Relaxed surfaces of LaPd12 (I4/mmm)

Miller indices refer to the conventional cell with roughly a = 9.2 Å, c = 5.3 Å. A slab's termination, or an adsorbate's site, needn't be the most stable one. Unless it was free, the lattice is the bulk crystal's, which may come from another functional.

A (110) slab (2 La and 24 Pd atoms), relaxed in RPBE with the first 17 atoms held:
26
Lattice="5.3352 0 0 2.6676 6.5294 0 0 0 27.2636" pbc="T T F"
Pd 5.335 1.74 6.725
Pd 2.668 4.79 6.725
Pd 2.668 2.249 7.49
Pd 5.335 4.28 7.49
Pd 1.319 0 8.35
Pd 4.016 0 8.35
Pd 5.335 2.316 9.408
Pd 2.668 4.214 9.408
Pd 2.668 1.435 10.229
Pd 5.335 5.094 10.229
La 0 0 11.664
Pd 1.334 3.265 11.664
Pd 4.001 3.265 11.664
Pd 2.668 1.435 13.099
Pd 5.335 5.094 13.099
Pd 5.335 2.294 13.958
Pd 2.668 4.235 13.958
Pd 1.327 0 14.939
Pd 4.008 0 14.939
Pd 2.668 2.314 15.938
Pd 5.335 4.216 15.938
Pd 5.335 1.463 16.798
Pd 2.668 5.067 16.798
La 2.668 0 17.74
Pd 1.334 3.265 18.293
Pd 4.001 3.265 18.293

A (110) slab with H added as an adsorbate (1 H, 2 La and 24 Pd atoms), relaxed in RPBE with the first 18 atoms held:
27
Lattice="5.3352 0 0 2.6676 6.5294 0 0 0 27.2636" pbc="T T F"
Pd 1.334 3.265 6.477
Pd 4.001 3.265 6.477
La 2.668 0 7.027
Pd 5.335 1.46 7.973
Pd 2.668 5.069 7.973
Pd 2.668 2.315 8.829
Pd 5.335 4.215 8.829
Pd 1.334 0 9.835
Pd 4.001 0 9.835
Pd 5.335 2.294 10.805
Pd 2.668 4.235 10.805
Pd 2.668 1.435 11.664
Pd 5.335 5.094 11.664
La 0 0 13.099
Pd 1.334 3.265 13.099
Pd 4.001 3.265 13.099
Pd 2.668 1.435 14.535
Pd 5.335 5.094 14.535
Pd 5.316 2.316 15.363
Pd 2.7 4.201 15.372
Pd 3.989 0.002 16.398
Pd 3.968 6.519 16.387
Pd 2.622 2.258 17.305
Pd 5.311 4.254 17.308
Pd 5.302 1.659 18.066
H 1.435 3.445 18.102
Pd 2.636 4.865 18.098

A (110) slab with H added as an adsorbate (1 H, 2 La and 24 Pd atoms), relaxed in RPBE with the first 17 atoms held:
27
Lattice="5.3352 0 0 2.6676 6.5294 0 0 0 27.2636" pbc="T T F"
Pd 5.335 1.74 6.725
Pd 2.668 4.79 6.725
Pd 2.668 2.249 7.49
Pd 5.335 4.28 7.49
Pd 1.319 0 8.35
Pd 4.016 0 8.35
Pd 5.335 2.316 9.408
Pd 2.668 4.214 9.408
Pd 2.668 1.435 10.229
Pd 5.335 5.094 10.229
La 0 0 11.664
Pd 1.334 3.265 11.664
Pd 4.001 3.265 11.664
Pd 2.668 1.435 13.099
Pd 5.335 5.094 13.099
Pd 5.335 2.294 13.958
Pd 2.668 4.235 13.958
Pd 1.328 0.003 14.938
Pd 6.674 6.527 14.938
Pd 2.671 2.327 15.947
Pd 5.332 4.202 15.947
Pd 5.338 1.461 16.794
Pd 2.665 5.069 16.794
La 2.668 0 17.761
Pd 1.334 3.265 18.318
Pd 4.001 3.265 18.298
H 1.334 3.265 19.888

A (110) slab with CO added as an adsorbate (1 C, 2 La, 1 O and 24 Pd atoms), relaxed in RPBE with the first 17 atoms held:
28
Lattice="5.3352 0 0 2.6676 6.5294 0 0 0 27.2636" pbc="T T F"
Pd 5.335 1.74 6.725
Pd 2.668 4.79 6.725
Pd 2.668 2.249 7.49
Pd 5.335 4.28 7.49
Pd 1.319 0 8.35
Pd 4.016 0 8.35
Pd 5.335 2.316 9.408
Pd 2.668 4.214 9.408
Pd 2.668 1.435 10.229
Pd 5.335 5.094 10.229
La 0 0 11.664
Pd 1.334 3.265 11.664
Pd 4.001 3.265 11.664
Pd 2.668 1.435 13.099
Pd 5.335 5.094 13.099
Pd 5.335 2.294 13.958
Pd 2.668 4.235 13.958
Pd 3.994 6.526 14.936
Pd 6.677 6.526 14.936
Pd 5.335 4.231 15.93
Pd 2.668 2.301 15.951
Pd 5.335 1.502 16.775
Pd 2.668 5.13 16.867
La 2.668 0.078 17.788
Pd 4.016 3.291 18.327
Pd 6.655 3.291 18.327
C 2.668 4.664 18.996
O 2.668 5.47 19.897

A (110) slab with CO added as an adsorbate (1 C, 2 La, 1 O and 24 Pd atoms), relaxed in RPBE with the first 18 atoms held:
28
Lattice="5.3352 0 0 2.6676 6.5294 0 0 0 27.2636" pbc="T T F"
Pd 1.334 3.265 6.477
Pd 4.001 3.265 6.477
La 2.668 0 7.027
Pd 5.335 1.46 7.973
Pd 2.668 5.069 7.973
Pd 2.668 2.315 8.829
Pd 5.335 4.215 8.829
Pd 1.334 0 9.835
Pd 4.001 0 9.835
Pd 5.335 2.294 10.805
Pd 2.668 4.235 10.805
Pd 2.668 1.435 11.664
Pd 5.335 5.094 11.664
La 0 0 13.099
Pd 1.334 3.265 13.099
Pd 4.001 3.265 13.099
Pd 2.668 1.435 14.535
Pd 5.335 5.094 14.535
Pd 5.302 2.315 15.371
Pd 2.675 4.197 15.39
Pd 1.337 0.01 16.382
Pd 4.037 0.025 16.393
Pd 5.335 4.297 17.251
Pd 2.731 2.27 17.405
Pd 2.679 4.91 18.071
Pd 5.431 1.714 18.156
C 1.805 2.021 19.141
O 2.079 1.983 20.287

A (110) slab with CO added as an adsorbate (1 C, 2 La, 1 O and 24 Pd atoms), relaxed in RPBE with the first 17 atoms held:
28
Lattice="5.3352 0 0 2.6676 6.5294 0 0 0 27.2636" pbc="T T F"
Pd 5.335 1.74 6.725
Pd 2.668 4.79 6.725
Pd 2.668 2.249 7.49
Pd 5.335 4.28 7.49
Pd 1.319 0 8.35
Pd 4.016 0 8.35
Pd 5.335 2.316 9.408
Pd 2.668 4.214 9.408
Pd 2.668 1.435 10.229
Pd 5.335 5.094 10.229
La 0 0 11.664
Pd 1.334 3.265 11.664
Pd 4.001 3.265 11.664
Pd 2.668 1.435 13.099
Pd 5.335 5.094 13.099
Pd 5.335 2.294 13.958
Pd 2.668 4.235 13.958
Pd 1.328 0.001 14.929
Pd 6.671 6.527 14.932
Pd 2.606 2.34 15.982
Pd 5.385 4.188 15.987
Pd 5.328 1.463 16.786
Pd 2.672 5.065 16.787
La 2.665 0.001 17.731
Pd 3.987 3.251 18.281
Pd 6.654 3.275 18.426
C 1.351 3.289 20.293
O 1.368 3.294 21.454
